Relaxed structures: amorphous SiO2/HfO2 with an oxide layer of 75% P and 25% Tl

Each slab has the added oxide between SiO2 below and HfO2 above. Learned potentials melted, quenched and relaxed it. DFT then relaxed only its middle, for up to 12 steps.

A slab (Hf24O112P6Si24Tl2), relaxed in r2SCAN:
168
Lattice="10.5 0 0 0 10.5 0 0 0 30" pbc="T T F"
O 9.89 1.242 5.23
O 2.17 0.05 5.271
O 4.675 0.869 5.296
O 7.197 1.579 5.473
O 4.207 8.718 5.632
O 5.341 3.475 5.751
Si 0.76 0.581 5.923
Si 3.661 10.243 5.9
Si 5.706 1.906 6.016
O 4.379 6.017 6.01
O 2.787 3.875 6.112
Si 8.631 1.666 6.223
Si 4.265 4.461 6.465
Si 4.683 7.5 6.622
O 0.191 9.733 6.63
O 1.183 1.843 6.848
O 8.65 3.185 6.812
O 0.354 4.46 6.781
O 6.298 7.531 6.884
Si 1.56 3.396 7.06
O 8.454 5.859 7.187
Si 9.352 4.511 7.416
O 8.646 0.603 7.465
O 3.704 10.429 7.526
O 5.608 1.663 7.633
Si 7.62 7.162 7.771
O 8.622 8.437 7.768
Si 9.533 9.768 7.772
O 3.813 7.754 7.978
O 4.452 4.374 8.089
Si 4.726 0.668 8.556
O 2.054 3.38 8.605
O 2.519 5.831 8.947
O 9.582 4.357 9.012
Si 3.195 4.379 9.111
O 10.188 10.01 9.202
O 7.202 6.869 9.322
Si 3.438 7.084 9.374
O 5.434 9.977 9.425
O 3.817 1.514 9.606
O 4.758 6.546 10.126
O 6.59 4.514 10.392
Si 6.282 6.121 10.444
O 2.529 7.962 10.372
Si 10.229 4.827 10.463
O 1.767 0.154 10.607
O 3.428 4.118 10.676
O 0.546 6.223 10.687
Si 0.238 10.148 10.694
Si 3.104 0.966 10.977
O 0.764 3.699 11.019
Si 5.666 10.022 11.042
O 7.138 0.156 11.112
O 8.056 2.554 11.288
Si 1.266 7.521 11.316
O 0.172 8.688 11.357
O 8.988 4.955 11.463
O 9.758 0.612 11.567
Si 7.637 4.075 11.579
O 4.362 0.244 11.699
Si 2.239 3.618 11.662
Si 8.227 1.073 11.838
O 5.716 8.692 11.946
O 2.582 2.09 12.005
O 6.608 6.411 12.003
O 1.883 7.382 12.838
O 2.308 4.467 13.029
O 7.089 4.268 13.09
O 4.656 5.207 13.274
O 7.855 1.082 13.424
Si 6.234 5.65 13.465
Si 5.494 8.556 13.546
O 1.873 9.836 13.492
P 2.338 8.481 13.897
O 3.912 8.463 13.858
P 3.492 4.543 14.09
Tl 0.518 1.205 14.235
O 6.128 7.219 14.25
O 8.688 9.32 14.158
O 6.177 9.864 14.277
P 7.699 10.363 14.449
O 3.815 3.206 14.631
O 3.013 5.598 15.048
O 6.528 5.209 15.245
O 1.899 8.018 15.271
O 7.731 0.584 15.783
O 8.755 3.737 15.971
P 7.349 4.274 16.208
Tl 4.142 1.526 16.616
O 6.533 3.042 16.588
Hf 2.221 6.512 16.669
Hf 6.186 7.003 16.759
O 4.419 7.847 16.909
O 0.483 5.759 17.025
O 7.667 8.202 17.015
O 10.473 9.605 17.005
O 10.295 1.579 17.118
Hf 8.228 1.882 17.313
O 7.54 5.361 17.329
O 3.614 5.089 17.496
P 0.405 0.345 17.795
O 1.864 0.414 18.237
Hf 8.948 8.893 18.329
Hf 9.53 5.179 18.372
O 7.715 0.346 18.465
O 2.346 7.396 18.483
O 4.995 10.183 18.73
O 8.11 3.181 18.819
P 3.788 4.352 18.82
O 5.897 7.085 18.803
O 2.968 3.037 18.916
O 0.226 3.764 18.893
O 5.266 3.961 18.938
O 10 7.234 18.934
Hf 4.241 8.38 18.956
O 10.195 0.097 19.176
O 3.122 5.176 19.965
O 8.163 5.5 19.974
O 7.884 8.825 20.024
Hf 6.45 10.454 20.028
Hf 1.232 7.268 20.159
Hf 1.519 3.701 20.3
Hf 6.792 3.765 20.25
O 2.73 8.937 20.305
Hf 1.444 10.463 20.397
Hf 6.992 7.025 20.552
O 6.136 1.854 20.703
O 0.568 5.472 20.8
O 5.476 8.713 20.778
O 0.266 8.887 20.84
O 0.997 1.86 20.868
O 5.8 5.416 20.925
O 3.839 0.127 22.42
O 9.09 0.125 22.413
O 3.848 3.62 22.419
O 9.099 3.614 22.415
O 3.841 7.13 22.423
O 9.093 7.124 22.416
O 1.117 0.125 22.614
O 6.367 0.123 22.615
O 1.127 3.622 22.607
O 6.376 3.622 22.607
O 1.119 7.124 22.614
O 6.368 7.125 22.617
Hf 0.005 1.874 22.899
Hf 5.255 1.874 22.902
Hf 0.01 5.37 22.898
Hf 5.259 5.371 22.904
Hf 0.004 8.875 22.9
Hf 5.253 8.876 22.908
Hf 2.588 0.125 24.004
Hf 7.84 0.123 24
Hf 2.592 3.622 24.001
Hf 7.844 3.619 23.998
Hf 2.59 7.124 24.005
Hf 7.843 7.122 24
O 1.441 1.877 24.429
O 3.883 1.875 24.377
O 6.693 1.875 24.428
O 9.133 1.869 24.373
O 1.446 5.371 24.427
O 3.887 5.373 24.372
O 6.699 5.37 24.428
O 9.138 5.368 24.366
O 1.441 8.874 24.427
O 3.882 8.879 24.38
O 6.694 8.873 24.43
O 9.134 8.874 24.371

A slab (Hf24O112P6Si24Tl2), relaxed in r2SCAN:
168
Lattice="10.5 0 0 0 10.5 0 0 0 30" pbc="T T F"
O 2.688 8.373 5.248
O 8.114 7.74 5.345
O 5.634 8.903 5.288
O 8.917 5.226 5.58
O 0.233 7.231 5.569
O 9.83 2.774 5.792
O 2.514 5.866 5.918
Si 4.132 8.754 5.95
O 7.098 3.295 5.996
Si 9.237 6.753 6.008
O 1.936 1.716 6.068
Si 1.753 7.309 6.095
Si 7.04 8.724 6.092
O 4.945 4.82 6.238
O 4.581 2.198 6.258
Si 8.638 3.799 6.293
O 7.721 10.191 6.311
Si 0.407 1.832 6.62
O 3.812 10.216 6.558
O 10.269 0.332 6.664
Si 5.612 3.394 6.662
Si 3.354 1.25 6.769
Si 3.883 5.871 6.813
O 4.424 7.41 6.838
Si 8.854 0.055 7.423
O 9.16 6.843 7.631
O 6.888 8.104 7.613
O 1.863 7.658 7.715
O 8.757 3.938 7.92
O 0.353 2.418 8.158
O 3.043 1.366 8.338
O 8.46 1.379 8.274
O 5.71 3.415 8.266
O 3.432 5.638 8.368
Si 8.254 7.881 8.485
O 9.001 9.326 8.468
Si 9.342 2.672 8.751
Si 2.546 6.866 8.993
O 6.186 5.773 9.595
Si 5.672 4.24 9.707
O 1.34 5.981 9.665
O 3.78 9.776 9.66
Si 3.475 0.885 9.867
O 8.003 7.551 9.989
O 4.966 1.364 10.333
O 9.303 2.549 10.338
O 3.274 7.527 10.252
O 5.581 8.218 10.517
O 6.691 3.325 10.559
Si 6.632 6.977 10.585
O 0.374 8.07 10.662
O 4.431 4.38 10.803
P 4.126 8.733 10.776
O 2.285 1.118 10.989
Si 0.554 6.48 10.96
O 9.269 10.244 11.047
O 9.618 5.826 11.276
Si 9.062 1.328 11.409
Si 6.063 2.053 11.352
Si 10.145 9.053 11.738
O 7.467 1.375 11.853
O 7.148 6.591 12.044
O 3.868 9.162 12.137
Si 1.328 0.853 12.341
O 1.449 6.138 12.275
O 10.376 1.648 12.358
Si 4.624 4.143 12.444
O 5.057 2.549 12.541
Si 8.734 6.48 12.492
O 0.879 9.802 12.478
O 9.334 8.001 12.682
O 3.265 4.757 13.131
O 5.82 4.788 13.246
P 2.075 5.664 13.591
O 2.068 1.335 13.708
O 8.683 5.477 13.72
O 7.411 9.973 14.07
O 2.563 7.023 14.156
O 1.226 4.959 14.501
Hf 6.925 5.588 14.68
O 2.462 9.63 14.659
O 7.556 7.516 14.875
P 2.714 0.661 14.971
O 4.154 0.986 14.971
Tl 6.465 1.623 15.144
P 7.148 8.976 15.129
O 5.065 6.374 15.316
Si 2.287 8.172 15.301
O 5.51 8.84 15.283
Tl 10.226 3.147 15.592
P 5.028 7.623 16.147
O 1.952 1.063 16.232
O 7.13 4.58 16.315
O 1.115 8.032 16.339
O 3.552 8.015 16.401
O 7.577 9.364 16.523
O 5.783 7.505 17.443
O 8.986 3.328 18.106
O 3.986 0.048 18.221
O 1.03 2.97 18.234
O 0.686 6.129 18.202
O 3.51 3.076 18.308
Hf 7.497 4.568 18.276
O 8.326 6.471 18.343
Hf 1.86 7.809 18.269
O 9.363 9.383 18.251
O 3.297 6.328 18.394
Hf 7.628 8.427 18.427
Hf 2.239 1.181 18.47
O 6.528 2.502 18.644
O 1.503 9.81 18.575
Hf 2.045 4.628 18.762
O 6.771 10.408 18.816
O 5.764 4.877 19.408
P 6.953 1.27 19.47
Hf 10.03 2.958 19.747
Hf 9.832 6.337 19.823
O 5.942 8.168 19.826
O 0.487 1.171 19.891
Hf 4.678 3.048 19.854
Hf 4.676 6.582 19.854
Hf 10.337 9.715 19.863
Hf 4.732 9.898 19.853
O 0.724 7.883 19.998
O 8.331 1.402 20.138
O 0.633 4.636 20.21
O 3.401 8.283 20.191
O 3.291 1.317 20.314
O 8.534 4.675 20.282
O 8.628 8.174 20.342
O 3.378 4.677 20.358
O 5.826 1.252 20.53
O 4.441 2.972 21.953
O 9.692 2.965 21.956
O 4.447 6.465 21.953
O 9.696 6.467 21.953
O 4.446 9.963 21.956
O 9.695 9.964 21.955
O 7.166 2.966 22.15
O 1.922 6.468 22.145
O 7.169 9.965 22.147
O 1.916 2.965 22.151
O 7.171 6.467 22.152
O 1.919 9.966 22.151
Hf 3.032 1.216 22.44
Hf 8.283 1.216 22.439
Hf 3.035 4.717 22.437
Hf 8.283 4.716 22.439
Hf 3.038 8.217 22.439
Hf 8.288 8.216 22.44
Hf 0.446 2.965 23.539
Hf 5.695 2.966 23.537
Hf 0.453 6.466 23.535
Hf 5.7 6.466 23.539
Hf 0.45 9.963 23.539
Hf 5.703 9.964 23.537
O 4.406 1.222 23.908
O 9.655 1.217 23.912
O 4.403 4.719 23.914
O 9.656 4.719 23.91
O 4.411 8.215 23.913
O 9.662 8.217 23.913
O 1.596 1.215 23.966
O 6.846 1.214 23.962
O 1.596 4.716 23.96
O 6.845 4.715 23.964
O 1.603 8.214 23.962
O 6.852 8.217 23.965

A slab (Hf24O112P6Si24Tl2), relaxed in r2SCAN:
168
Lattice="10.5 0 0 0 10.5 0 0 0 30" pbc="T T F"
O 8.064 9.692 5.106
O 6.904 7.275 5.347
O 8.141 2.042 5.547
O 1.685 6.778 5.617
O 9.667 7.594 5.622
O 1.143 9.414 5.611
O 4.306 6.373 5.744
Si 8.178 8.204 5.811
O 1.596 1.596 5.925
O 2.412 4.269 5.985
Si 8.206 0.493 6.101
Si 0.683 7.931 6.145
O 10.346 3.455 6.3
Si 2.838 5.842 6.271
Si 5.647 7.048 6.399
Si 0.858 0.258 6.493
O 9.749 0.4 6.615
Si 1.409 3.101 6.558
Si 8.802 3.103 6.624
O 8.108 4.556 6.799
O 5.395 8.51 7.129
O 6.993 0.261 7.196
O 7.948 8.412 7.432
O 6.148 6.028 7.548
O 0.767 7.976 7.775
O 2.857 6.079 7.865
Si 6.639 9.309 7.864
O 8.52 2.298 8.02
O 1.36 10.481 8.016
O 1.627 2.932 8.145
Si 7.375 5.182 8.116
Si 0.899 9.18 8.866
O 6.852 3.969 9.05
O 8.462 5.934 9.061
Si 7.567 2.529 9.296
Si 3.267 5.729 9.369
O 3.487 4.127 9.454
O 6.528 9.358 9.503
Si 2.233 3.094 9.611
O 10.001 9.306 9.649
O 6.282 1.764 9.942
O 4.388 6.765 9.962
O 2.062 9.012 9.988
O 2.821 1.729 10.236
O 8.732 2.246 10.389
O 1.07 3.569 10.648
Si 8.599 5.943 10.685
O 2.297 6.004 10.699
O 9.69 7.058 11.06
Si 9.753 8.67 11.129
Si 6.76 9.367 11.135
O 7.118 6.202 11.256
O 8.982 4.571 11.412
Si 3.557 6.76 11.44
Si 6.108 1.74 11.575
Si 2.056 9.218 11.609
O 8.305 9.194 11.559
Si 3.115 1.581 11.827
Si 8.703 3.031 11.79
O 6.306 0.191 11.922
O 5.88 8.276 11.958
O 4.627 2.079 12.108
O 0.497 9.149 12.059
O 2.793 0.045 12.165
O 3.016 8.063 12.186
O 7.193 2.709 12.339
Si 0.894 3.404 12.268
O 4.662 6.028 12.384
Si 6.114 6.728 12.365
O 10.008 2.609 12.637
O 2.167 2.521 12.743
O 0.842 4.823 13
O 6.77 6.547 13.856
P 1.081 5.776 14.242
O 2.604 6.103 14.173
O 0.098 6.863 14.279
Tl 4.826 9.922 14.96
O 5.109 5.319 15.307
P 6.248 6.34 15.315
O 1.128 4.87 15.533
O 6.916 0.48 15.694
O 5.788 7.672 15.936
Hf 3.154 5.193 15.99
O 7.376 5.951 16.264
O 9.003 0.827 17.017
O 3.014 3.555 16.977
P 7.381 0.692 17.085
O 3.04 6.922 17.09
Tl 10.167 6.009 17.434
O 0.614 1.947 17.618
O 6.873 2.019 17.712
O 0.569 9.91 17.699
P 10.306 0.708 17.879
Hf 6.597 7.096 17.971
O 7.104 10.041 18.049
P 3.861 7.293 18.342
O 4.849 8.47 18.261
O 4.861 6.11 18.539
Hf 2.239 2.808 18.692
O 7.546 5.501 18.762
O 1.038 4.295 19.078
O 4.215 3.456 19.261
O 9.904 0.59 19.407
Hf 5.923 2.371 19.469
O 2.866 7.546 19.471
O 7.348 8 19.545
O 4.885 0.656 19.569
O 2.221 0.798 19.592
O 10.281 7.96 19.65
Hf 0.992 9.536 19.829
Hf 6.448 9.763 20.121
O 9.054 4.17 20.184
P 7.759 4.949 20.198
O 7.328 1.188 20.367
O 6.54 4.045 20.47
O 2.333 3.012 20.914
Hf 0.553 4.301 21.012
Hf 3.567 0.642 21.128
Hf 3.968 4.236 21.14
Hf 8.986 7.709 21.108
O 2.327 5.562 21.211
O 7.76 6.081 21.207
O 2.484 9.323 21.222
Hf 9.054 0.811 21.307
O 7.962 9.504 21.441
O 4.836 2.372 21.603
O 4.705 6.146 21.622
Hf 3.055 7.348 21.574
O 5.015 9.578 21.565
O 10.399 9.703 21.573
O 10.237 2.421 21.657
O 10.338 6.126 21.674
O 1.41 0.745 23.256
O 6.66 0.751 23.263
O 6.666 4.249 23.265
O 1.41 4.252 23.256
O 1.415 7.748 23.256
O 6.666 7.742 23.261
O 9.38 0.748 23.448
O 4.136 4.248 23.45
O 4.134 0.751 23.458
O 9.386 4.252 23.461
O 4.138 7.748 23.458
O 9.387 7.752 23.453
Hf 5.251 2.5 23.747
Hf 10.496 2.498 23.736
Hf 0.001 6.002 23.742
Hf 5.253 5.997 23.744
Hf 0 9.502 23.738
Hf 5.249 9.499 23.744
Hf 2.66 0.748 24.843
Hf 7.914 0.747 24.845
Hf 2.663 4.247 24.84
Hf 2.662 7.747 24.844
Hf 7.916 7.748 24.846
Hf 7.914 4.249 24.851
O 1.363 2.498 25.209
O 6.617 2.502 25.224
O 1.365 6.003 25.219
O 6.617 5.998 25.222
O 1.367 9.5 25.213
O 6.619 9.498 25.215
O 3.805 2.503 25.268
O 9.058 2.494 25.264
O 3.807 5.994 25.263
O 9.06 6.003 25.269
O 3.808 9.497 25.269
O 9.061 9.501 25.266

A slab (Hf24O112P6Si24Tl2), relaxed in r2SCAN:
168
Lattice="10.5 0 0 0 10.5 0 0 0 30" pbc="T T F"
O 3.106 8.949 5.113
O 0.48 10.253 5.143
O 5.95 8.423 5.265
O 4.925 0.256 5.594
O 8.492 9.428 5.701
O 8.967 1.576 5.843
Si 4.584 9.181 5.791
Si 1.683 9.349 5.837
O 7.892 6.78 5.94
Si 9.61 0.079 6.021
Si 7.364 8.308 6.109
O 0.907 7.991 6.23
O 6.48 2.259 6.357
O 8.209 4.13 6.533
O 10.202 5.732 6.652
Si 5.309 1.259 6.798
Si 8.014 2.541 6.765
Si 8.597 5.654 6.884
O 2.145 10.183 7.148
O 3.987 2.076 7.167
Si 0.682 6.831 7.308
O 4.511 8.769 7.385
O 10.131 0.107 7.578
O 2.105 6.207 7.68
O 7.072 8.589 7.692
Si 1.116 0.447 8.142
O 5.833 0.377 8.061
O 1.533 2.036 8.127
O 8.243 2.182 8.337
Si 5.747 9.278 8.331
Si 3.064 2.583 8.365
O 3.358 4.165 8.432
O 8.265 6.064 8.433
O 0.012 7.313 8.713
Si 2.675 5.5 9
Si 9.16 6.781 9.597
O 1.286 10.375 9.611
O 3.582 1.808 9.652
O 5.563 8.906 9.844
Si 8.706 2.174 9.894
O 1.371 4.984 9.859
O 3.56 6.529 9.895
O 9.935 3.214 10.288
O 9.235 0.743 10.483
O 8.863 8.125 10.471
O 7.331 2.428 10.714
O 8.806 5.641 10.809
Si 0.814 3.851 10.871
O 1.94 8.366 11.061
Si 1.797 9.985 11.067
O 1.936 2.767 11.224
Si 3.176 7.352 11.246
Si 3.359 1.909 11.289
Si 5.625 9.126 11.436
O 4.866 2.522 11.537
O 3.113 0.292 11.55
O 5.973 0.184 11.702
Si 6.26 1.789 11.766
O 4.297 8.302 11.906
Si 9.674 0.408 12.019
O 6.782 8.227 12.05
Si 8.374 8.273 12.035
O 0.685 10.407 12.14
O 2.717 6.132 12.239
O 0.666 4.721 12.295
Si 8.28 5.568 12.373
O 8.812 9.694 12.627
O 6.646 5.544 12.731
O 9.513 1.728 12.93
O 8.828 6.995 12.939
O 8.734 4.198 13.086
O 6.925 2.155 13.21
P 1.627 5.561 13.192
O 3.253 2.215 13.278
Si 8.399 2.699 13.572
O 4.909 4.128 13.659
O 2.437 4.476 14.044
P 5.735 5.535 14.031
P 3.598 3.428 14.056
O 0.998 6.52 14.086
O 4.721 6.592 14.088
Tl 3.002 8.827 14.454
O 5.402 9.255 14.674
O 8.554 2.614 15.169
O 6.546 5.258 15.282
O 3.748 3.03 15.551
P 5.712 9.038 16.11
O 6.442 7.705 16.481
O 6.683 10.142 16.607
P 8.764 2.741 16.682
P 3.456 3.872 16.898
O 1.973 4.097 16.925
O 4.299 5.143 16.856
O 10.055 3.457 16.962
O 4.396 9.016 16.964
O 8.807 1.337 17.286
O 7.529 3.455 17.27
Hf 6.122 5.991 17.414
Tl 0.643 7.846 17.529
O 3.949 2.926 17.972
Hf 7.593 0.061 18.305
Hf 0.688 3.994 18.666
O 7.588 5.707 18.762
O 0.01 5.875 18.81
O 9.016 9.363 18.862
O 2.678 10.426 18.915
O 5.307 7.094 18.992
Hf 4.015 8.989 18.99
O 5.862 9.895 19.181
Hf 7.477 3.604 19.335
O 2.396 5.001 19.313
O 5.589 4.439 19.378
O 6.987 1.673 19.532
O 9.4 3.707 19.641
O 2.652 7.732 19.601
O 1.766 2.547 19.819
Hf 3.757 3.653 19.907
Hf 9.344 5.811 20.51
Hf 2.243 0.757 20.611
Hf 6.122 6.176 20.602
Hf 5.767 0.584 20.819
O 4.2 1.936 20.799
Hf 1.98 6.338 20.772
O 7.89 7.34 20.803
O 0.121 7.454 20.828
Hf 9.31 8.997 20.782
O 4.072 9.898 21.131
O 7.518 4.721 21.177
O 4.059 5.244 21.235
O 0.547 10.17 21.154
O 0.561 4.915 21.265
O 7.578 10.095 21.258
O 2.315 0.882 22.863
O 5.816 0.882 22.867
O 9.316 0.883 22.867
O 2.317 6.134 22.873
O 5.816 6.13 22.87
O 9.32 6.134 22.869
O 2.32 3.607 23.062
O 5.818 3.603 23.064
O 9.319 3.607 23.067
O 2.319 8.855 23.065
O 5.819 8.853 23.061
O 9.318 8.855 23.064
Hf 0.568 9.97 23.348
Hf 4.07 9.968 23.347
Hf 0.569 4.722 23.354
Hf 4.069 4.721 23.352
Hf 7.569 4.719 23.352
Hf 7.57 9.97 23.35
Hf 2.319 2.132 24.449
Hf 5.818 2.131 24.453
Hf 9.319 2.132 24.453
Hf 2.318 7.384 24.457
Hf 5.818 7.383 24.454
Hf 9.318 7.383 24.454
O 0.568 0.837 24.82
O 4.068 0.836 24.818
O 7.569 0.836 24.824
O 0.567 6.088 24.828
O 4.07 6.087 24.826
O 7.569 6.087 24.823
O 0.571 3.277 24.877
O 4.068 3.278 24.877
O 7.567 3.277 24.879
O 0.568 8.531 24.877
O 4.07 8.529 24.878
O 7.567 8.528 24.878

A slab (Hf24O112P6Si24Tl2), relaxed in r2SCAN:
168
Lattice="10.5 0 0 0 10.5 0 0 0 30" pbc="T T F"
O 5.563 3.87 5.214
O 8.309 4.967 5.228
O 2.836 3.386 5.448
O 0.028 6.51 5.488
O 0.514 9.245 5.604
O 0.252 3.848 5.712
O 1.137 1.319 5.906
Si 7.028 4.199 5.916
Si 9.777 5.136 5.95
O 6.629 0.207 6.109
O 9.182 0.542 6.128
O 7.637 2.713 6.124
Si 4.324 3.213 6.09
O 4.456 1.588 6.219
Si 1.472 2.885 6.185
Si 0.607 7.782 6.318
O 4.326 9.26 6.268
Si 0.201 0.11 6.439
Si 7.81 1.194 6.624
O 2.194 7.564 6.636
Si 5.103 0.162 6.66
O 6.644 5.121 7.211
Si 3.623 8.075 7.207
O 4.559 6.758 7.42
O 4.365 4.037 7.513
O 9.522 5.233 7.537
O 10.154 7.907 7.641
O 1.792 2.909 7.776
Si 5.218 5.362 7.979
O 0.399 10.289 8.06
O 7.838 1.337 8.226
O 5.194 0.178 8.268
O 3.38 8.829 8.632
O 2.791 0.79 8.74
Si 10.381 8.952 8.873
Si 2.251 2.231 9.138
Si 9.707 4.926 9.116
Si 7.518 2.621 9.162
Si 3.915 10.257 9.182
O 8.784 3.583 9.378
O 6.063 2.962 9.455
O 8.923 9.299 9.485
O 5.081 5.372 9.58
O 0.733 4.674 9.675
O 3.439 2.994 9.945
O 9.271 6.21 9.999
O 0.985 1.973 10.115
O 0.674 8.18 10.053
Si 4.295 4.261 10.507
O 6.689 8.371 10.716
O 4.022 10.26 10.81
Si 8.11 9.007 10.881
O 3.025 5.197 11.023
Si 10.206 7.173 10.961
Si 1.438 4.942 11.152
Si 0.98 2.091 11.723
Tl 4.789 7.553 11.658
O 8.07 10.427 11.667
O 7.447 2.415 11.803
O 5.217 4.003 11.817
O 0.758 6.267 11.779
O 9.171 8.081 11.788
O 1.17 3.656 12.106
Si 3.733 0.548 12.215
O 2.268 1.241 12.266
O 10.049 1.592 12.252
Si 8.472 1.259 12.427
O 4.97 1.526 12.495
Si 5.997 2.785 12.536
O 3.735 9.954 13.443
O 9.513 5.664 13.857
O 8.126 1.172 13.983
O 6.334 3.158 14.077
Tl 6.728 7.804 14.586
Si 3.844 9.871 15.048
P 9.635 5.031 15.163
Hf 7.575 2.385 15.423
O 9.255 3.571 15.368
O 4.905 0.607 15.524
O 4.455 8.509 15.667
O 0.608 5.166 15.829
O 2.594 10.073 16.047
O 8.754 5.882 16.231
O 8.617 0.849 16.429
O 2.056 7.137 16.449
O 6.912 4.151 16.615
O 7.178 9.215 16.691
P 4.837 1.184 16.959
O 3.695 2.189 17.03
P 1.424 5.865 16.973
O 6.216 1.82 17.108
P 7.485 5.475 17.091
O 9.687 9.141 17.086
P 8.434 10.011 17.069
O 6.592 6.665 17.153
Hf 3.136 8.614 17.352
O 2.458 4.896 17.469
O 4.667 0.03 18.043
O 0.464 6.274 18.128
O 0.461 1.181 18.369
O 8.032 5.059 18.484
O 4.58 7.81 18.563
O 1.595 9.185 18.631
O 8.059 10.236 18.6
Hf 3.192 3.339 18.731
O 4.879 4.72 18.722
Hf 6.514 8.391 18.72
O 8.856 2.533 18.811
O 0.865 3.562 18.917
O 8.368 7.64 18.948
Hf 10.28 8.262 18.903
Hf 6.596 3.373 19.014
P 10.382 2.393 19.096
O 4.868 2.419 19.311
O 2.747 1.653 19.844
Hf 4.459 6.149 20.045
O 2.598 6.826 19.956
Hf 1.454 0.198 20.074
Hf 4.76 0.603 20.186
Hf 8.46 0.79 20.247
Hf 1.118 5.479 20.169
O 6.371 6.946 20.208
O 6.778 1.718 20.312
Hf 8.308 6.024 20.293
O 6.315 9.668 20.413
O 2.965 4.385 20.549
O 10.224 6.983 20.455
O 10.04 9.683 20.453
O 10.312 1.818 20.57
O 6.803 4.408 20.661
O 9.836 4.542 20.698
O 3.194 9.79 20.66
O 1.278 0.349 22.255
O 4.783 0.347 22.254
O 8.281 0.351 22.256
O 1.287 5.6 22.268
O 4.786 5.599 22.268
O 8.288 5.604 22.275
O 1.282 3.073 22.46
O 4.785 3.072 22.457
O 8.284 3.076 22.463
O 1.286 8.32 22.452
O 4.784 8.318 22.453
O 8.285 8.322 22.461
Hf 3.034 4.188 22.749
Hf 3.035 9.436 22.735
Hf 6.534 9.436 22.739
Hf 10.036 9.438 22.737
Hf 6.534 4.19 22.754
Hf 10.035 4.191 22.756
Hf 1.281 1.598 23.843
Hf 4.782 1.598 23.842
Hf 8.281 1.598 23.844
Hf 1.288 6.853 23.85
Hf 4.785 6.852 23.851
Hf 8.287 6.855 23.857
O 3.033 0.305 24.206
O 6.531 0.303 24.211
O 10.03 0.303 24.212
O 3.038 5.556 24.223
O 6.535 5.557 24.229
O 10.043 5.557 24.232
O 3.032 2.746 24.272
O 6.531 2.745 24.276
O 10.032 2.744 24.278
O 3.036 8.001 24.271
O 6.534 8 24.272
O 10.039 8.001 24.271
